Relaxed structures: P63/mcm Ta5N6(0001) on Pm-3m PrB6(111)

4 cells of Ta5N6(0001) on 3 of PrB6(111), with [11-20] along [1-21]; the film is strained by −2.1% and −2.1% in the plane and +1.7% along its normal. The learned potential PET-MAD placed the film on the substrate, for up to three pairs of terminations. DFT then relaxed up to 6 Å on each side of the interface, with the rest of the substrate held and the rest of the film rigid, and the same atoms of each slab alone.

The strained slab of P63/mcm Ta5N6(0001) alone (72 N and 60 Ta atoms), relaxed in r2SCAN+rVV10:
132
Lattice="0 10.1288 0 -8.7718 -5.0644 0 0 0 28.8" pbc="T T F"
Ta -5.858 1.68 6.851
Ta -1.473 4.212 6.851
Ta -5.859 6.744 6.851
Ta -1.473 9.276 6.851
N -7.286 -2.546 7.793
N -5.871 0.024 7.791
N -2.9 -0.014 7.793
N -7.286 2.518 7.793
N -4.419 2.499 7.791
N -1.486 2.556 7.791
N -0.034 5.031 7.791
N -5.871 5.088 7.791
N -2.9 5.05 7.793
N -4.419 7.563 7.791
N -1.486 7.621 7.791
N -0.034 10.095 7.791
Ta -7.374 -4.24 9.153
Ta -8.747 -1.735 9.153
Ta -2.988 -1.707 9.153
Ta -5.843 -1.643 9.152
Ta -7.374 0.825 9.153
Ta -4.361 0.797 9.153
Ta -1.457 0.889 9.152
Ta -8.747 3.329 9.153
Ta -5.843 3.421 9.152
Ta -2.988 3.357 9.153
Ta -4.361 5.862 9.153
Ta -1.457 5.953 9.152
N -7.297 -2.539 10.505
N -5.871 0.014 10.507
N -2.911 -0.007 10.505
N -7.297 2.525 10.505
N -4.412 2.505 10.504
N -1.485 2.546 10.507
N -0.026 5.037 10.504
N -5.871 5.078 10.507
N -2.911 5.057 10.505
N -4.412 7.569 10.504
N -1.485 7.61 10.507
N -0.026 10.101 10.504
Ta -7.326 -0.849 11.78
Ta -5.861 1.679 11.759
Ta -2.94 1.683 11.78
Ta -7.326 4.216 11.78
Ta -1.475 4.212 11.759
Ta -5.861 6.744 11.759
Ta -2.94 6.748 11.78
Ta -1.475 9.276 11.759
N -5.884 -1.706 13.052
N -7.302 0.827 13.051
N -1.498 0.826 13.052
N -4.4 0.862 13.051
N -5.884 3.358 13.052
N -2.916 3.359 13.051
N -0.015 3.394 13.051
N -7.302 5.891 13.051
N -4.4 5.926 13.051
N -1.498 5.89 13.052
N -2.916 8.424 13.051
N -0.015 8.459 13.051
Ta -7.361 -2.558 14.401
Ta -4.398 -2.498 14.4
Ta -5.827 -0.027 14.401
Ta -2.975 -0.026 14.401
Ta -0.013 0.035 14.4
Ta -7.361 2.506 14.401
Ta -1.441 2.505 14.401
Ta -4.398 2.567 14.4
Ta -5.827 5.037 14.401
Ta -2.975 5.038 14.401
Ta -0.013 5.099 14.4
Ta -1.441 7.569 14.401
N -5.883 -1.706 15.748
N -7.303 0.827 15.749
N -1.497 0.826 15.748
N -4.403 0.865 15.748
N -5.883 3.358 15.748
N -2.917 3.359 15.749
N -0.017 3.397 15.748
N -7.303 5.891 15.749
N -4.403 5.929 15.748
N -1.497 5.891 15.748
N -2.917 8.424 15.749
N -0.017 8.462 15.748
Ta -5.862 -3.382 17.061
Ta -7.322 -0.85 17.063
Ta -1.476 -0.849 17.061
Ta -5.862 1.683 17.061
Ta -2.936 1.682 17.063
Ta -7.322 4.215 17.063
Ta -1.476 4.215 17.061
Ta -2.936 6.747 17.063
N -7.312 -2.541 18.349
N -5.868 0.007 18.349
N -2.926 -0.008 18.349
N -7.312 2.524 18.349
N -4.409 2.516 18.349
N -1.482 2.539 18.349
N -0.023 5.049 18.349
N -5.868 5.071 18.349
N -2.926 5.056 18.349
N -4.409 7.581 18.349
N -1.482 7.603 18.349
N -0.023 10.113 18.349
Ta -7.369 -4.235 19.686
Ta -8.755 -1.729 19.685
Ta -5.848 -1.652 19.685
Ta -2.983 -1.703 19.686
Ta -7.369 0.829 19.686
Ta -4.37 0.804 19.685
Ta -1.462 0.88 19.685
Ta -8.755 3.336 19.685
Ta -5.848 3.412 19.685
Ta -2.983 3.362 19.686
Ta -4.37 5.868 19.685
Ta -1.462 5.945 19.685
N -7.278 -2.556 21.06
N -5.871 0.039 21.054
N -2.892 -0.023 21.06
N -7.278 2.509 21.06
N -4.435 2.493 21.054
N -1.485 2.571 21.054
N -2.892 5.041 21.06
N -0.05 5.025 21.054
N -5.871 5.103 21.054
N -4.435 7.558 21.054
N -1.485 7.636 21.054
N -0.05 10.09 21.054
Ta -5.86 -3.384 21.997
Ta -1.474 -0.852 21.997
Ta -5.86 1.681 21.997
Ta -1.474 4.213 21.997
